Relaxed crystal structures

K2NiF4 (I4/mmm), relaxed in r2SCAN:
{"group": "I4/mmm", "cell": {"a": 4.004, "c": 13.022}, "sites": [["K", "4e", 0, 0, 0.3549], ["Ni", "2a", 0, 0, 0], ["F", "4c", 0, 0.5, 0], ["F", "4e", 0, 0, 0.1537]]}

K3Ni2F7 (I4/mmm), relaxed in r2SCAN:
{"group": "I4/mmm", "cell": {"a": 3.996, "c": 20.989}, "sites": [["K", "2b", 0, 0, 0.5], ["K", "4e", 0, 0, 0.3156], ["Ni", "4e", 0, 0, 0.0957], ["F", "2a", 0, 0, 0], ["F", "8g", 0, 0.5, 0.0946], ["F", "4e", 0, 0, 0.1905]]}

K2NiCl2F2 (I4/mmm), relaxed in r2SCAN:
{"group": "I4/mmm", "cell": {"a": 4.232, "c": 14.93}, "sites": [["K", "4e", 0, 0, 0.376], ["Ni", "2a", 0, 0, 0], ["F", "4c", 0, 0.5, 0], ["Cl", "4e", 0, 0, 0.1577]]}

K3Ni2Cl2F5 (I4/mmm), relaxed in r2SCAN:
{"group": "I4/mmm", "cell": {"a": 4.133, "c": 22.823}, "sites": [["K", "2b", 0, 0, 0.5], ["K", "4e", 0, 0, 0.334], ["Ni", "4e", 0, 0, 0.0866], ["F", "2a", 0, 0, 0], ["F", "8g", 0, 0.5, 0.0838], ["Cl", "4e", 0, 0, 0.1899]]}

K7Ni2Cl4F7 (I4/mmm), relaxed in r2SCAN:
{"group": "I4/mmm", "cell": {"a": 4.197, "c": 45.889}, "sites": [["K", "2b", 0, 0, 0.5], ["K", "4e", 0, 0, 0.4199], ["K", "4e", 0, 0, 0.144], ["K", "4e", 0, 0, 0.2842], ["Ni", "4e", 0, 0, 0.0428], ["F", "2a", 0, 0, 0], ["F", "8g", 0, 0.5, 0.042], ["F", "4e", 0, 0, 0.0851], ["Cl", "4e", 0, 0, 0.2145], ["Cl", "4e", 0, 0, 0.353]]}

K7Ni4S2F7 (Cmmm), relaxed in r2SCAN:
{"group": "Cmmm", "cell": {"a": 3.691, "b": 54.412, "c": 3.655}, "sites": [["K", "2a", 0, 0, 0], ["K", "4j", 0, 0.4507, 0.5], ["K", "4i", 0, 0.0986, 0], ["K", "4j", 0, 0.3523, 0.5], ["F", "2c", 0.5, 0, 0.5], ["F", "4i", 0, 0.0493, 0], ["F", "4j", 0, 0.4012, 0.5], ["F", "4i", 0, 0.1475, 0], ["Ni", "4i", 0, 0.2655, 0], ["Ni", "4j", 0, 0.234, 0.5], ["S", "4j", 0, 0.2873, 0.5]]}

KCl (Pm-3m), relaxed in r2SCAN:
{"group": "Pm-3m", "cell": {"a": 3.77}, "sites": [["K", "1a", 0, 0, 0], ["Cl", "1b", 0.5, 0.5, 0.5]]}

K7Ni4S2Cl6 (Cmmm), relaxed in r2SCAN:
{"group": "Cmmm", "cell": {"a": 3.71, "b": 61.421, "c": 3.72}, "sites": [["K", "2a", 0, 0, 0], ["K", "4i", 0, 0.0617, 0], ["K", "4i", 0, 0.1233, 0], ["K", "4i", 0, 0.1849, 0], ["Cl", "4j", 0, 0.4692, 0.5], ["Cl", "4j", 0, 0.4075, 0.5], ["Cl", "4j", 0, 0.3459, 0.5], ["Ni", "4i", 0, 0.264, 0], ["Ni", "4j", 0, 0.2361, 0.5], ["S", "4j", 0, 0.2831, 0.5]]}

K8Ni2Se2Cl7 (I4/mmm), relaxed in r2SCAN:
{"group": "I4/mmm", "cell": {"a": 3.778, "c": 66.902}, "sites": [["K", "4e", 0, 0, 0.0282], ["K", "4e", 0, 0, 0.0845], ["K", "4e", 0, 0, 0.1409], ["K", "4e", 0, 0, 0.1973], ["Cl", "2b", 0, 0, 0.5], ["Cl", "4e", 0, 0, 0.4436], ["Cl", "4e", 0, 0, 0.3873], ["Cl", "4e", 0, 0, 0.3309], ["Ni", "4d", 0, 0.5, 0.25], ["Se", "4e", 0, 0, 0.2718]]}

K8Ni2Se2Cl7 (I4/mmm), relaxed in PBE:
{"group": "I4/mmm", "cell": {"a": 3.832, "c": 67.937}, "sites": [["K", "4e", 0, 0, 0.0282], ["K", "4e", 0, 0, 0.0847], ["K", "4e", 0, 0, 0.1412], ["K", "4e", 0, 0, 0.1977], ["Cl", "2b", 0, 0, 0.5], ["Cl", "4e", 0, 0, 0.4435], ["Cl", "4e", 0, 0, 0.387], ["Cl", "4e", 0, 0, 0.3306], ["Ni", "4d", 0, 0.5, 0.25], ["Se", "4e", 0, 0, 0.2715]]}
